Relaxed surfaces of Ge3Th4Bi (Cmcm)

Miller indices refer to the conventional cell with roughly a = 4.4 Å, b = 46.7 Å, c = 4.2 Å. A slab's termination, or an adsorbate's site, needn't be the most stable one. Unless it was free, the lattice is the bulk crystal's, which may come from another functional.

A (010) slab (2 Bi, 6 Ge and 8 Th atoms), relaxed in r2SCAN+rVV10:
16
Lattice="4.2589 0 0 0 4.4463 0 0 0 36.2728" pbc="T T F"
Bi 0 1.112 7.735
Th 2.129 3.335 8.609
Th 0 1.112 11.134
Ge 2.129 3.335 11.569
Ge 2.129 1.112 13.651
Th 0 3.335 14.088
Th 2.129 1.112 16.66
Ge 0 3.335 17.087
Ge 0 1.112 19.186
Th 2.129 3.335 19.613
Th 0 1.112 22.185
Ge 2.129 3.335 22.622
Ge 2.129 1.112 24.704
Th 0 3.335 25.138
Th 2.129 1.112 27.664
Bi 0 3.335 28.538

A (010) slab (2 Bi, 6 Ge and 8 Th atoms), relaxed in RPBE:
16
Lattice="4.3027 0 0 0 4.4748 0 0 0 36.5619" pbc="T T F"
Bi 0 1.119 7.746
Th 2.151 3.356 8.685
Th 0 1.119 11.196
Ge 2.151 3.356 11.677
Ge 2.151 1.119 13.729
Th 0 3.356 14.205
Th 2.151 1.119 16.779
Ge 0 3.356 17.247
Ge 0 1.119 19.315
Th 2.151 3.356 19.783
Th 0 1.119 22.357
Ge 2.151 3.356 22.833
Ge 2.151 1.119 24.885
Th 0 3.356 25.366
Th 2.151 1.119 27.877
Bi 0 3.356 28.816

A (010) slab with N added as an adsorbate (4 Bi, 12 Ge, 1 N and 16 Th atoms), relaxed in RPBE with the first 26 atoms held:
33
Lattice="4.3027 4.4748 0 -4.3027 4.4748 0 0 0 36.5619" pbc="T T F"
Bi 0 1.119 6.496
Bi 0 5.593 6.496
Th -2.151 3.356 7.435
Th 2.151 3.356 7.435
Th 0 1.119 9.946
Th 0 5.593 9.946
Ge -2.151 3.356 10.427
Ge 2.151 3.356 10.427
Ge -2.151 5.593 12.479
Ge 2.151 5.593 12.479
Th 0 3.356 12.955
Th 0 7.831 12.955
Th -2.151 5.593 15.529
Th 2.151 5.593 15.529
Ge 0 3.356 15.997
Ge 0 7.831 15.997
Ge 0 1.119 18.065
Ge 0 5.593 18.065
Th -2.151 3.356 18.533
Th 2.151 3.356 18.533
Th 0 1.119 21.107
Th 0 5.593 21.107
Ge -2.151 3.356 21.583
Ge 2.151 3.356 21.583
Ge -2.151 5.593 23.635
Ge 2.151 5.593 23.635
Th -0.066 3.355 24.275
Th 0.066 7.83 24.275
N -2.151 3.355 25.542
Th -2.151 5.289 26.785
Th 2.151 5.894 26.783
Bi 0.289 3.356 27.864
Bi -0.289 7.831 27.864
